Relaxed structures from a DFT study of gaseous IrHF; name: fluorohydridoiridium

They can include metastable forms and fragments. An ion may have rearranged or come apart. Learned potentials proposed many of the starting structures.

The neutral form of IrHF (1 F, 1 H and 1 Ir atoms, doublet), relaxed in ωB97X-D3(BJ):
3
pbc="F F F"
Ir -0.121 -0.386 0.55
H 1.334 0.041 0.248
F -1.213 0.346 -0.798

The cation of IrHF (1 F, 1 H and 1 Ir atoms, charge +1, triplet), relaxed in ωB97X-D3(BJ):
3
pbc="F F F"
Ir -0.046 -0.122 0.714
H -1.206 -0.239 -0.285
F 1.252 0.361 -0.429

The anion of IrHF (1 F, 1 H and 1 Ir atoms, charge -1, triplet), relaxed in ωB97X-D3(BJ):
3
pbc="F F F"
Ir 0.105 -0.02 0.055
H 1.544 -0.292 0.804
F -1.649 0.312 -0.859
